Relaxed structures: amorphous SiO2/HfO2 with an oxide layer of 75% La and 25% Gd

Each slab has the added oxide between SiO2 below and HfO2 above. Learned potentials melted, quenched and relaxed it. DFT then relaxed only its middle, for up to 12 steps.

A slab (Gd2Hf24La6O108Si24), relaxed in r2SCAN:
164
Lattice="10.5 0 0 0 10.5 0 0 0 29" pbc="T T F"
O 5.556 5.339 5.189
O 2.915 6.08 5.215
O 3.831 10.454 5.228
O 4.749 7.971 5.309
O 6.627 9.704 5.332
O 1.243 9.675 5.463
O 7.293 3.114 5.741
Si 4.431 6.442 5.694
O 9.223 9.119 5.731
O 1.045 4.351 5.849
O 0.517 7.113 5.848
Si 5.069 9.499 5.768
Si 2.395 0.167 6.026
O 1.891 1.73 6.081
Si 1.555 5.878 6.105
O 9.864 2.401 6.152
Si 6.113 4.17 6.187
Si 0.204 8.68 6.239
Si 7.862 9.688 6.409
Si 0.844 2.901 6.586
Si 8.362 2.306 6.718
O 4.822 3.277 6.659
O 8.015 0.734 6.897
O 4.457 6.346 7.308
O 5.171 9.845 7.367
O 6.718 4.893 7.526
O 2.683 10.059 7.513
O 7.599 8.615 7.624
O 1.917 5.953 7.686
O 0.293 8.938 7.846
Si 4.509 2.993 8.239
O 8.348 3.036 8.189
O 0.941 3.118 8.199
Si 4.021 10.445 8.349
O 3.85 1.557 8.438
Si 3.371 5.82 8.371
Si 7.117 3.914 8.77
O 3.652 4.265 8.789
O 5.907 2.881 9.035
Si 7.581 8.331 9.167
Si 10.457 8.612 9.396
O 9.056 7.785 9.534
O 3.516 6.804 9.628
O 6.511 7.247 9.708
O 4.324 9.846 9.785
Si 0.984 3.188 9.87
O 7.3 9.718 9.904
O 7.231 4.762 10.13
O 0.972 7.536 10.059
O 10.371 10.027 10.173
O 0.681 4.772 10.329
O 10.286 2.214 10.411
O 2.334 2.67 10.624
Si 6.548 6.071 10.798
Si 0.858 6.233 11.046
Si 10.022 0.791 11.179
Si 3.678 6.873 11.232
Si 4.44 9.897 11.389
O 5.055 5.988 11.482
Si 7.479 9.971 11.493
O 8.412 0.78 11.574
O 2.303 6.246 11.841
O 3.876 8.4 11.81
O 3.439 0.553 11.925
Si 3.19 2.295 12.026
O 5.935 10.112 11.997
O 4.61 3.014 12.123
O 7.483 6.261 12.097
O 10.144 6.613 12.086
O 8.285 8.714 12.16
O 0.317 0.663 12.541
Si 8.694 7.207 12.648
O 2.259 2.446 13.311
La 5.962 4.257 13.587
Gd 1.986 10.18 13.726
O 8.766 7.077 14.219
La 0.071 2.666 14.302
O 8.248 3.697 14.31
O 2.288 8.091 14.605
O 4.237 5.644 14.849
O 1.307 4.612 14.863
O 3.376 0.63 15.025
O 5.59 8.474 14.998
La 0.509 6.613 15.111
O 5.758 2.897 15.287
O 0.658 0.27 15.386
Hf 4.01 7.529 15.525
Gd 3.207 3.816 15.875
O 7.87 10.121 15.907
La 5.592 0.467 16.106
Hf 7.681 3.488 16.213
La 7.494 7.751 16.196
O 9.376 2.062 16.287
O 1.434 2.566 16.352
O 10.012 8.371 16.415
O 6.822 5.262 16.495
Hf 2.277 0.673 16.746
Hf 9.538 0.041 16.797
O 3.52 9.49 16.964
O 3.958 1.885 17.302
O 9.318 4.4 17.315
O 4.382 7.065 17.402
O 6.89 2.213 17.64
O 0.753 6.318 17.584
Hf 0.169 2.86 17.928
O 6.067 9.178 17.886
O 0.949 10.116 17.859
O 2.992 4.601 18.163
Hf 0.352 8.285 18.262
O 9.047 9.27 18.512
La 5.662 5.443 18.623
O 7.772 6.898 18.593
O 9.469 1.523 18.743
O 1.798 1.901 18.737
Hf 4.085 8.743 18.716
Hf 9.091 5.462 19.021
O 2.355 7.712 19.133
Hf 1.794 5.75 19.196
Hf 3.661 2.087 19.258
Hf 7.654 2.088 19.435
Hf 7.258 8.868 19.405
O 0.263 4.231 19.527
O 4.292 0.226 19.614
O 7.829 4.126 19.609
O 7.215 0.263 19.769
O 4.968 3.545 19.781
O 10.306 7.034 19.798
O 5.358 7.539 19.802
O 1.278 2.077 21.372
O 6.528 2.077 21.37
O 1.28 5.577 21.374
O 6.53 5.579 21.372
O 1.283 9.072 21.377
O 6.53 9.075 21.373
O 4.002 2.085 21.566
O 9.251 2.076 21.564
O 4 5.588 21.568
O 9.252 5.58 21.568
O 4.002 9.083 21.567
O 9.254 9.077 21.567
Hf 5.117 0.333 21.853
Hf 10.368 0.328 21.855
Hf 5.117 3.836 21.854
Hf 10.367 3.829 21.855
Hf 5.119 7.334 21.856
Hf 10.371 7.329 21.859
Hf 2.531 2.083 22.956
Hf 7.779 2.076 22.954
Hf 2.531 5.584 22.96
Hf 7.782 5.578 22.957
Hf 2.534 9.081 22.961
Hf 7.783 9.077 22.957
O 1.236 0.333 23.329
O 6.484 0.331 23.328
O 1.236 3.834 23.33
O 6.485 3.832 23.328
O 1.24 7.328 23.335
O 6.49 7.329 23.33
O 3.678 0.335 23.378
O 8.927 0.327 23.379
O 3.678 3.835 23.38
O 8.927 3.826 23.378
O 3.683 7.336 23.387
O 8.932 7.329 23.385

A slab (Gd2Hf24La6O108Si24), relaxed in r2SCAN:
164
Lattice="10.5 0 0 0 10.5 0 0 0 29" pbc="T T F"
O 7.792 6.409 5.097
O 9.318 0.576 5.21
O 6.5 4.325 5.25
O 5.131 6.697 5.205
O 0.735 9.336 5.234
O 4.4 3.028 5.287
O 9.634 3.344 5.381
O 7.236 1.981 5.535
O 1.735 3.892 5.472
O 2.828 7.731 5.494
O 10.344 5.91 5.588
Si 6.416 5.857 5.671
Si 8.843 1.992 5.871
Si 5.953 2.95 5.852
O 9.013 8.357 5.85
Si 9.833 9.723 5.947
Si 0.259 4.372 5.991
Si 9.035 6.769 6.052
Si 2.049 9.017 6.092
Si 3.193 3.701 6.2
O 2.794 10.474 6.199
Si 3.943 6.858 6.307
O 3.531 5.275 6.681
O 3.059 2.506 7.322
O 6.294 5.914 7.301
O 9.304 1.963 7.44
O 5.747 2.725 7.441
O 4.352 7.884 7.544
O 9.842 10.011 7.547
Si 2.815 0.906 7.552
O 0.318 4.396 7.619
O 8.743 6.346 7.625
O 1.593 8.544 7.574
O 1.346 0.961 8.243
Si 10.226 0.905 8.274
O 3.918 0.04 8.437
Si 7.461 5.685 8.403
O 7.516 4.09 8.72
Si 4.256 8.948 8.797
Si 6.069 3.342 8.861
O 1.498 6.347 8.914
Si 0.765 4.923 9.08
Si 1.585 7.946 9.06
O 5.08 4.505 9.546
O 5.698 8.872 9.527
O 1.794 3.779 9.651
O 3.035 8.33 9.69
O 9.811 0.617 9.825
O 7.176 6.586 9.752
O 0.424 8.63 9.927
O 5.749 2.321 10.115
O 8.283 8.988 10.102
O 10.154 5.116 10.264
Si 6.925 8.144 10.303
Si 9.737 9.612 10.533
Si 5.042 3.602 10.925
Si 2.046 3.204 11.134
O 2.247 1.6 11.196
O 3.567 3.66 11.617
O 3.551 9.744 11.832
Si 0.122 5.257 11.87
O 6.554 7.995 11.883
O 0.935 3.81 12.134
O 1.146 6.458 12.12
O 10.022 9.592 12.105
O 5.966 3.958 12.166
Si 2.944 0.636 12.32
Gd 1.72 8.46 12.724
O 9.337 5.417 12.836
La 7.057 5.85 12.815
O 4.099 1.219 13.33
O 1.774 0.26 13.425
La 5.442 9.499 13.57
O 7.296 0.527 13.86
Gd 4.524 3.463 13.973
O 3.56 8.185 14.216
O 4.867 5.587 14.361
La 9.727 10.441 14.427
O 0.622 8.491 14.549
O 7.611 6.416 14.927
O 2.673 2.903 15.011
Hf 2.64 0.954 15.192
La 10.039 6.601 15.182
Si 6.91 1.236 15.315
O 5.902 2.521 15.261
O 1.83 5.982 15.485
Hf 3.666 6.671 15.531
O 8.918 8.887 15.946
O 6.043 10.436 15.925
O 0.948 0.635 15.998
O 8.347 1.711 15.964
O 5.557 7.595 16.029
Si 6.691 6.426 16.242
O 9.738 4.512 16.251
O 3.553 10.175 16.418
La 1.615 3.959 16.85
O 6.51 4.927 16.86
O 3.822 5.249 17.26
La 1.438 9.066 17.304
Hf 8.686 3.339 17.391
Hf 5.124 9.31 17.371
O 3.492 7.806 17.52
O 3.54 2.491 17.636
O 7.349 7.114 17.582
O 10.285 7.255 17.62
O 10.396 2.525 17.831
O 6.781 2.513 17.881
Hf 5.131 3.721 17.898
Hf 8.661 8.701 17.859
O 7.083 9.856 18.284
O 9.946 10.012 18.496
O 4.839 0 18.94
O 1.86 0.083 18.921
O 8.655 4.915 18.93
O 1.626 5.179 18.868
Hf 3.47 6.444 19.091
Hf 6.748 1.082 19.278
Hf 0.095 1.202 19.288
Hf 3.337 1.329 19.271
Hf 6.993 6.125 19.339
Hf 10.498 6.187 19.283
O 5.266 5.012 19.394
O 5.235 7.52 19.619
O 8.62 1.929 19.684
O 1.694 7.532 19.705
O 8.641 7.505 19.749
O 1.686 2.425 19.833
O 5.158 2.386 19.769
O 3.433 1.127 21.376
O 6.933 1.127 21.378
O 10.435 1.125 21.376
O 3.436 6.378 21.368
O 6.937 6.378 21.37
O 10.435 6.377 21.368
O 3.432 3.652 21.563
O 6.934 3.654 21.566
O 10.436 3.652 21.566
O 3.44 8.905 21.565
O 6.938 8.907 21.562
O 10.435 8.904 21.566
Hf 1.687 7.789 21.849
Hf 5.188 7.789 21.849
Hf 1.683 2.535 21.858
Hf 5.183 2.538 21.855
Hf 8.683 2.538 21.857
Hf 8.685 7.789 21.852
Hf 3.434 5.125 22.951
Hf 6.935 5.126 22.953
Hf 10.436 5.125 22.953
Hf 3.438 10.373 22.959
Hf 6.937 10.373 22.959
Hf 10.436 10.372 22.96
O 1.683 1.166 23.334
O 5.18 1.17 23.332
O 8.687 1.168 23.332
O 1.684 6.418 23.321
O 5.185 6.421 23.323
O 8.688 6.419 23.325
O 1.686 3.976 23.383
O 5.183 3.98 23.378
O 8.684 3.978 23.381
O 1.688 9.223 23.379
O 5.19 9.226 23.381
O 8.683 9.224 23.384

A slab (Gd2Hf24La6O108Si24), relaxed in r2SCAN:
164
Lattice="10.5 0 0 0 10.5 0 0 0 29" pbc="T T F"
O 3.676 7.601 5.052
O 3.082 10.198 5.186
O 2.122 2.226 5.348
O 2.661 4.949 5.342
O 5.307 5.463 5.267
O 0.123 4.007 5.543
Si 3.829 6.07 5.649
O 5.762 9.239 5.559
Si 4.127 9.036 5.731
O 0.396 0.261 5.776
O 7.866 4.524 5.801
O 7.292 7.121 5.792
Si 1.979 0.696 5.924
O 8.884 2.026 5.902
Si 1.704 3.715 5.905
O 8.358 9.813 5.855
Si 6.698 5.622 6.148
Si 9.169 3.607 6.226
Si 7.172 8.71 6.224
Si 9.377 0.523 6.354
O 3.804 6.419 7.232
O 4.008 9.13 7.347
O 2.336 0.606 7.519
O 1.901 3.538 7.508
O 6.119 5.39 7.7
O 9.402 3.874 7.811
O 7.287 8.563 7.858
O 9.405 0.626 7.981
O 8.967 6.445 8.095
Si 3.455 10.267 8.343
Si 4.685 5.792 8.423
Si 9.754 5.168 8.716
O 0.86 5.498 8.768
Si 8.414 7.812 8.769
O 4.608 0.813 8.866
Si 2.047 4.343 8.879
O 3.619 4.681 9.022
O 9.842 8.561 9.067
O 7.2 1.28 9.356
Si 8.783 0.963 9.45
O 4.967 6.656 9.743
O 3.176 9.412 9.686
Si 5.731 1.03 10.039
O 9.742 2.15 10.036
O 1.601 3.402 10.121
O 9.072 4.929 10.138
O 7.695 7.548 10.209
Si 10.005 9.087 10.601
O 8.926 10.315 10.595
O 5.559 10.103 10.822
O 0.938 9.727 10.948
Si 0.437 2.69 10.95
O 5.477 2.246 11.1
Si 4.066 9.508 11.059
Si 4.859 6.649 11.375
Si 8.822 4.499 11.648
O 9.682 7.92 11.664
Si 7.854 7.301 11.841
O 4.209 8.085 11.77
O 7.579 3.573 11.906
O 3.22 0.022 12.007
O 1.123 1.642 11.969
O 10.245 3.747 12.036
O 3.815 5.556 11.999
O 6.341 6.442 11.998
Si 1.612 0.063 12.165
Si 6.418 2.524 12.452
O 8.652 5.865 12.525
O 7.131 1.151 12.814
O 7.683 8.306 13.08
Si 3.329 5.562 13.579
O 1.128 10.117 13.598
O 5.748 3.274 13.731
O 2.076 6.555 13.926
La 10.402 7.089 13.914
Gd 7.974 10.23 14.147
O 2.947 4.096 14.181
La 0.767 2.938 14.304
O 4.543 6.208 14.453
La 6.686 5.417 14.714
O 10.333 4.837 15.03
O 9.389 1.452 15.11
O 9.768 8.949 15.1
La 4.388 2.43 15.707
O 3.883 0.002 15.757
O 2.082 1.981 15.779
O 7.032 8.794 15.831
O 6.587 0.926 15.916
La 1.383 10.374 15.896
O 8.507 6.388 16.017
O 7.467 3.754 16.506
La 3.309 6.377 16.622
Hf 8.772 8.266 16.646
Hf 5.457 9.783 16.621
Hf 8.268 1.785 16.697
O 5.331 5.398 16.763
Hf 10.024 5.072 16.954
O 0.321 7.197 16.962
O 9.015 10.31 17.368
O 4.717 8.088 17.527
O 9.72 3.04 17.553
O 1.426 4.801 17.613
O 5.322 2.986 17.901
Hf 6.505 4.594 18.142
O 1.609 9.648 18.085
O 5.594 10.28 18.521
O 8.64 5.104 18.604
O 9.021 8.119 18.681
Hf 0.869 7.86 18.797
O 7.837 1.451 18.89
O 2.558 6.797 18.918
O 3.143 1.485 19.231
O 6.554 6.57 19.258
Hf 5.277 8.469 19.427
Hf 8.855 10.22 19.405
Hf 9.101 2.983 19.482
O 10.335 1.241 19.62
Hf 1.868 4.989 19.63
Hf 1.725 0.364 19.699
Gd 5.227 1.8 19.699
O 0.061 6.429 19.9
Hf 8.494 6.613 19.938
O 7.117 3.675 20.052
O 3.496 4.067 20.137
O 0.221 3.869 20.185
O 7.179 9.113 20.163
O 3.582 9.195 20.16
O 0.14 9.283 20.166
O 1.83 0.094 21.745
O 5.33 0.097 21.739
O 8.821 0.096 21.741
O 1.832 5.346 21.749
O 5.334 5.349 21.751
O 8.823 5.347 21.753
O 1.834 2.817 21.938
O 5.331 2.82 21.943
O 8.829 2.821 21.941
O 1.833 8.067 21.941
O 5.336 8.067 21.944
O 8.832 8.067 21.941
Hf 0.082 3.934 22.23
Hf 3.583 3.933 22.232
Hf 7.08 3.937 22.235
Hf 0.081 9.182 22.226
Hf 3.585 9.181 22.225
Hf 7.082 9.183 22.225
Hf 1.832 1.345 23.328
Hf 5.33 1.343 23.328
Hf 8.828 1.346 23.327
Hf 1.833 6.597 23.333
Hf 5.334 6.596 23.337
Hf 8.831 6.597 23.337
O 0.074 0.049 23.698
O 3.584 0.047 23.698
O 7.077 0.05 23.699
O 0.083 5.3 23.705
O 3.582 5.299 23.707
O 7.079 5.3 23.715
O 0.083 2.49 23.75
O 3.579 2.489 23.757
O 7.08 2.492 23.757
O 0.083 7.743 23.755
O 3.583 7.742 23.755
O 7.085 7.745 23.759

A slab (Gd2Hf24La6O108Si24), relaxed in r2SCAN:
164
Lattice="10.5 0 0 0 10.5 0 0 0 30" pbc="T T F"
O 2.317 4.683 5.45
O 4.77 3.497 5.643
O 10.159 4.002 5.612
O 4.715 6.122 5.721
O 7.372 3.883 6.002
Si 3.841 4.795 6.042
O 1.594 2.268 6.224
Si 1.159 3.825 6.239
O 6.919 7.622 6.254
O 6.469 1.469 6.476
Si 6.066 3.047 6.527
O 2.811 0.039 6.596
Si 8.874 3.632 6.564
O 8.157 9.908 6.597
Si 5.41 7.195 6.731
O 4.389 8.449 6.799
O 8.982 2.022 6.857
O 9.612 7.793 7.011
Si 8.081 8.376 7.138
Si 7.846 0.887 7.153
Si 2.26 1.358 7.373
Si 3.17 9.232 7.489
O 3.602 4.779 7.641
O 1.856 8.238 7.656
O 1.033 4.197 7.825
O 8.996 4.578 7.887
O 5.712 3.369 8.098
Si 0.318 7.854 8.132
O 3.384 2.216 8.185
O 5.585 6.609 8.246
O 1.217 0.791 8.475
Si 4.162 3.597 8.584
O 7.768 0.681 8.739
Si 10.361 4.846 8.739
O 7.567 8.204 8.697
O 0.245 6.421 8.905
O 3.718 9.927 8.866
O 10.392 9.069 9.108
Si 6.588 7.128 9.393
Si 0.532 10.451 9.648
O 7.46 5.875 9.933
O 4.173 4.014 10.128
O 10.372 3.983 10.107
Si 8.247 0.902 10.257
O 9.868 0.728 10.383
Si 3.318 10.06 10.484
O 8.163 2.477 10.684
O 5.748 7.604 10.691
O 1.711 10.211 10.728
O 4.02 0.84 11.224
O 7.502 10.365 11.182
Si 9.404 3.364 11.264
O 3.535 8.666 11.265
Si 7.508 5.612 11.522
Si 4.494 4.567 11.605
O 3.854 6.051 11.798
Si 4.561 7.549 11.827
O 8.7 4.648 11.904
O 6.096 4.817 11.938
O 7.929 7.032 12.236
O 10.179 2.684 12.5
O 4.003 3.342 12.614
Si 4.203 1.609 12.695
O 5.776 1.551 13.098
La 6.94 9.951 13.241
O 5.08 8 13.268
O 3.251 0.99 13.847
Si 8.232 6.882 13.845
Si 10.155 2.742 14.169
O 7.756 5.398 14.198
La 0.724 9.868 14.206
La 6.337 3.589 14.335
O 8.974 9.917 14.279
O 7.211 7.944 14.528
O 0.456 1.423 14.586
O 9.629 7.148 14.605
O 0.455 4.067 14.707
O 8.639 2.905 14.791
O 4.667 5.542 14.872
La 2.766 4.205 15.411
Hf 5.394 7.354 15.382
O 3.311 8.412 15.616
O 5.149 2.488 15.972
Gd 3.722 0.835 16.142
La 9.215 5.067 16.075
La 8.655 8.756 16.331
O 6.057 9.19 16.429
O 0.531 9.341 16.436
O 1.893 6.161 16.478
O 6.804 6.307 16.467
O 2.231 2.418 16.62
Si 2.901 7.4 16.792
O 4.387 7.075 17.462
O 9.819 7.069 17.847
O 10.375 4.201 18.019
O 7.667 0.557 18.055
O 4.934 0.661 18.075
Gd 6.201 2.511 18.147
O 7.705 4.338 18.057
O 5.023 4.372 18.142
O 2.427 0.544 18.161
O 10.371 0.888 18.214
O 2.143 7.887 18.203
Hf 1.143 2.503 18.412
O 2.305 4.327 18.422
Hf 6.281 5.906 18.354
Hf 6.275 9.636 18.428
Hf 0.955 9.69 18.358
O 7.268 7.836 18.456
Hf 0.945 5.899 18.567
O 9.896 9.306 19.566
Hf 8.873 0.786 19.698
Hf 8.902 4.148 19.733
Hf 3.783 4.274 19.74
Hf 8.812 7.571 19.73
O 4.738 9.321 19.74
Hf 3.665 0.722 19.754
Hf 3.561 7.714 19.812
O 4.73 2.477 19.876
O 10.072 2.544 19.949
O 4.795 6.14 19.924
O 10.054 5.896 20.048
O 2.243 2.341 20.117
O 7.554 2.464 20.104
O 7.492 5.9 20.138
O 2.21 6.119 20.185
O 2.194 9.485 20.198
O 7.463 9.64 20.223
O 3.381 0.735 21.821
O 8.633 0.728 21.829
O 3.379 4.237 21.825
O 8.63 4.234 21.828
O 3.375 7.744 21.823
O 8.627 7.733 21.827
O 0.856 0.736 22.016
O 6.107 0.735 22.022
O 0.854 4.237 22.017
O 6.107 4.235 22.022
O 0.851 7.738 22.017
O 6.102 7.735 22.019
Hf 1.972 2.486 22.306
Hf 7.222 2.485 22.315
Hf 1.968 5.989 22.308
Hf 7.219 5.987 22.313
Hf 1.971 9.487 22.305
Hf 7.22 9.485 22.312
Hf 4.635 0.734 23.407
Hf 9.889 0.732 23.408
Hf 4.635 4.234 23.409
Hf 9.887 4.234 23.41
Hf 4.632 7.737 23.407
Hf 9.885 7.735 23.409
O 0.536 2.484 23.83
O 3.343 2.488 23.778
O 5.783 2.485 23.835
O 8.596 2.487 23.784
O 0.533 5.986 23.832
O 3.339 5.991 23.778
O 5.78 5.986 23.835
O 8.593 5.987 23.783
O 0.535 9.486 23.832
O 3.342 9.492 23.779
O 5.783 9.483 23.835
O 8.593 9.484 23.785

A slab (Gd2Hf24La6O108Si24), relaxed in r2SCAN:
164
Lattice="10.5 0 0 0 10.5 0 0 0 30" pbc="T T F"
O 1.498 8.148 5.461
O 4.139 8.991 5.591
O 9.318 9.075 5.563
O 6.758 9.815 5.83
O 3.448 6.298 5.881
Si 2.994 7.885 6.064
Si 0.307 8.926 6.252
O 0.81 10.486 6.355
Si 5.265 9.789 6.517
Si 8.231 9.89 6.489
O 5.073 0.924 6.691
O 8.931 0.849 6.881
O 4.364 3.748 6.922
O 0.397 2.699 7.133
Si 3.603 5.219 7.142
Si 0.012 1.104 7.244
Si 4.455 2.186 7.528
O 2.082 4.79 7.572
O 2.952 1.601 7.727
O 2.825 8.132 7.672
O 10.45 8.149 7.67
O 5.263 8.869 7.894
O 8.076 9.159 7.922
Si 1.056 3.74 8.242
O 4.382 6.175 8.25
O 8.307 6.559 8.341
Si 4.171 7.804 8.53
Si 9.045 8.014 8.5
O 0.596 0.721 8.742
O 5.297 2.321 8.927
O 6.665 4.502 9.042
O 10.365 4.466 9.049
Si 2.056 1.378 9.06
O 1.869 2.948 9.48
Si 7.457 5.831 9.52
O 8.198 2.728 9.805
Si 6.528 3.071 9.799
O 9.141 8.218 10.098
O 4.054 8.319 10.053
Si 9.321 3.898 10.178
O 6.365 6.774 10.229
O 2.607 0.457 10.259
O 8.514 5.229 10.617
O 4.217 5.37 11.22
O 0.783 8.92 11.242
O 6.02 3.056 11.323
O 10.294 3.421 11.36
Si 5.5 6.257 11.546
Si 9.652 8.742 11.544
Si 4.474 8.937 11.507
Si 1.867 10.101 11.488
O 5.442 10.253 11.652
O 9.177 10.319 11.84
La 3.415 3.421 11.959
O 3.079 9.348 12.227
O 1.103 0.773 12.318
O 5.134 7.681 12.289
O 6.549 5.639 12.597
O 9.194 7.911 12.85
Si 10.098 0.542 12.963
Si 10.331 3.419 12.982
Si 5.284 0.545 13.121
O 3.931 1.433 13.097
Gd 7.069 3.61 13.34
O 9.536 2.01 13.366
O 1.351 3.501 13.496
O 9.241 4.429 13.621
O 6.484 1.423 13.784
O 4.455 3.968 14.051
O 5.248 9.676 14.101
La 7.198 7.261 14.218
O 10.281 10.264 14.336
O 6.58 5.012 15.139
O 3.114 8.335 15.192
La 2.981 2.384 15.421
Si 5.025 4.699 15.415
Gd 10.41 8.298 15.375
Si 4.287 9.426 15.429
O 8.846 6.769 15.525
O 4.106 5.987 15.77
O 1.379 6.498 15.789
O 4.003 0.442 15.886
La 9.99 4.825 15.914
Si 2.879 7 16.163
La 6.664 0.768 16.345
La 10.182 0.955 16.527
O 4.79 3.511 16.522
O 5.311 8.794 16.494
O 8.445 9.65 16.504
O 8.409 2.67 16.561
O 1.106 3.078 16.567
O 1.098 9.537 16.693
O 3.021 7.415 17.754
O 10.047 7.627 18.167
O 6.448 2.148 18.298
O 3.076 2.164 18.277
O 9.958 4.79 18.26
O 3.038 4.686 18.412
O 6.553 4.676 18.442
O 6.662 7.538 18.396
O 6.533 10.068 18.399
O 10.082 2.302 18.544
O 3.14 9.823 18.54
O 10.034 10.159 18.546
Hf 8.21 3.355 18.607
Hf 4.908 8.689 18.566
Hf 1.262 8.85 18.577
Hf 8.328 8.754 18.586
Hf 1.385 3.362 18.678
Hf 4.785 3.444 18.691
Hf 10.056 6.129 19.806
Hf 3.095 0.799 19.905
Hf 3.033 6.029 19.883
Hf 6.622 6.098 19.861
O 1.384 7.207 19.883
O 4.698 7.176 19.898
Hf 6.509 0.838 19.968
Hf 10.052 0.935 20.041
O 8.219 1.989 20.116
O 8.395 7.231 20.078
O 1.395 1.964 20.161
O 4.78 1.981 20.155
O 1.25 4.694 20.307
O 4.786 4.691 20.344
O 8.335 4.711 20.306
O 8.263 9.94 20.34
O 1.29 9.961 20.349
O 4.887 9.914 20.353
O 3.042 0.582 22.001
O 6.562 0.584 22.006
O 10.057 0.59 22.007
O 3.058 5.835 22.005
O 6.54 5.838 22.006
O 10.059 5.839 22.002
O 3.051 3.306 22.188
O 6.547 3.312 22.194
O 10.053 3.316 22.204
O 3.055 8.558 22.196
O 6.559 8.562 22.204
O 10.057 8.562 22.194
Hf 1.305 4.429 22.485
Hf 4.797 4.431 22.489
Hf 8.3 4.427 22.487
Hf 1.306 9.68 22.487
Hf 4.805 9.673 22.485
Hf 8.309 9.681 22.493
Hf 3.049 1.842 23.582
Hf 6.55 1.845 23.585
Hf 10.053 1.843 23.59
Hf 3.054 7.091 23.589
Hf 6.553 7.091 23.59
Hf 10.057 7.095 23.584
O 4.8 0.551 23.949
O 1.301 0.551 23.962
O 8.307 0.553 23.964
O 1.307 2.994 24.013
O 4.797 2.992 24.013
O 8.295 2.992 24.012
O 1.307 5.802 23.956
O 4.799 5.799 23.967
O 8.302 5.802 23.953
O 1.304 8.244 24.014
O 4.804 8.241 24.016
O 8.309 8.242 24.016

A slab (Gd2Hf24La6O108Si24), relaxed in r2SCAN:
164
Lattice="10.5 0 0 0 10.5 0 0 0 30" pbc="T T F"
O 9.98 6.447 5.41
O 8.835 9.25 5.431
O 8.344 1.584 5.838
O 1.002 4.284 5.756
Si 9.176 7.733 6.049
O 4.013 0.08 6.212
O 3.7 4.014 6.174
O 8.813 4.104 6.152
O 7.734 7.048 6.241
O 5.351 8.254 6.205
O 2.123 1.965 6.277
Si 10.143 5.045 6.251
Si 8.335 0.041 6.36
O 6.27 3.27 6.422
Si 2.203 3.553 6.582
O 1.362 9.98 6.636
Si 7.845 2.907 6.673
O 6.756 10.362 6.699
O 5.545 5.747 6.792
Si 5.262 9.753 6.828
Si 2.582 0.539 6.864
Si 6.294 7.138 6.922
Si 5.084 4.227 6.99
O 10.095 8.07 7.346
O 9.394 0.018 7.615
Si 0.196 9.522 7.701
O 10.331 5.324 7.853
O 1.98 3.914 8.17
O 7.871 2.614 8.288
O 4.989 9.603 8.415
O 2.798 0.661 8.464
O 6.611 7.559 8.469
O 4.756 4.007 8.56
Si 0.583 4.335 8.9
O 10.26 2.956 9.072
O 0.914 9.46 9.15
Si 5.769 8.574 9.431
Si 8.826 2.41 9.565
Si 2.065 10.463 9.729
Si 5.165 4.424 10.049
O 8.622 0.93 10.151
O 6.601 5.263 10.24
O 0.793 5.147 10.259
O 4.721 7.702 10.274
O 6.831 9.398 10.328
O 8.499 3.392 10.831
O 3.99 5.241 10.771
O 3.07 9.703 10.778
O 1.673 1.09 10.9
O 5.769 3.186 10.975
Si 7.878 10.348 11.104
Si 7.117 4.102 11.3
Si 3.974 6.771 11.376
O 2.341 7.038 11.47
Si 1.043 6.066 11.567
O 9.129 9.496 11.711
O 10.153 6.906 11.818
Si 2.817 0.395 11.911
O 4.191 1.251 11.995
O 6.953 0.684 12.218
O 1.367 4.892 12.704
Si 9.532 8.195 12.684
O 7.398 4.492 12.805
O 4.657 6.938 12.818
Si 5.456 0.986 12.95
O 2.341 10.426 13.348
O 8.105 8.079 13.463
La 9.589 3.634 13.621
O 0.189 8.503 13.749
O 5.723 2.283 13.928
O 5.276 10.179 13.888
O 9.334 1.328 14.231
Si 2.161 4.751 14.181
O 3.548 3.846 14.348
La 6.979 6.248 14.308
La 3.617 8.29 14.503
O 9.283 5.584 14.577
Gd 0.569 0.003 14.698
O 2.293 6.244 14.742
La 7.577 10.326 14.705
O 1.093 3.781 14.951
Si 4.93 3.212 15.054
O 5.776 4.488 15.575
O 5.407 7.457 15.684
Gd 0.061 6.975 15.911
O 9.275 9.346 15.959
O 1.694 8.845 16.088
O 4.581 2.235 16.318
O 1.692 1.034 16.399
O 6.983 0.15 17.075
La 2.047 3.236 17.066
O 8.778 6.379 17.188
O 1.397 5.722 17.31
La 5.27 6.047 17.481
Hf 1.616 10.048 17.66
Hf 8.702 9.813 17.762
O 10.148 0.73 17.952
Hf 5.26 1.18 18.048
O 0.014 8.599 18.262
O 3.52 10.03 18.274
O 3.541 4.741 18.63
O 6.636 2.419 18.659
O 3.712 7.482 18.715
O 7.474 8.3 18.657
O 3.6 2.11 18.809
O 0.309 3.184 18.842
Hf 2.132 6.268 19.017
O 6.713 5.321 19.12
Hf 8.464 6.458 19.058
O 0.072 6.372 19.625
Hf 10.419 1.354 19.82
O 5.543 10.379 19.777
O 1.232 10.286 19.88
Hf 3.834 8.983 20.023
O 8.928 10.22 19.987
Hf 3.417 3.44 20.244
Hf 7.127 3.592 20.161
Hf 0.096 8.573 20.261
Hf 0.112 4.354 20.442
O 8.716 4.911 20.4
Hf 7.062 9.232 20.388
O 2.021 5.001 20.585
O 2.001 7.883 20.65
O 1.641 2.434 20.826
O 8.928 2.441 20.76
O 8.736 7.781 20.816
O 5.434 7.99 20.785
O 5.303 2.972 20.851
O 0.084 3.769 22.409
O 3.582 3.768 22.413
O 7.087 3.772 22.415
O 0.088 9.018 22.422
O 3.597 9.022 22.42
O 7.093 9.023 22.425
O 0.089 1.245 22.603
O 3.588 1.246 22.61
O 7.089 1.249 22.616
O 0.089 6.498 22.608
O 3.588 6.498 22.607
O 7.088 6.499 22.614
Hf 1.837 2.363 22.894
Hf 5.337 2.364 22.901
Hf 8.84 2.364 22.897
Hf 1.839 7.614 22.902
Hf 5.34 7.615 22.907
Hf 8.84 7.617 22.907
Hf 0.086 5.027 23.992
Hf 3.585 5.028 23.994
Hf 7.087 5.029 23.999
Hf 0.091 10.282 24
Hf 3.59 10.28 24.001
Hf 7.09 10.281 24.006
O 1.837 0.931 24.425
O 5.337 0.931 24.43
O 8.844 0.932 24.427
O 1.835 3.739 24.363
O 5.336 3.738 24.368
O 8.837 3.74 24.366
O 1.837 6.178 24.423
O 5.334 6.178 24.43
O 8.839 6.179 24.427
O 1.842 8.989 24.371
O 5.34 8.991 24.376
O 8.84 8.991 24.379
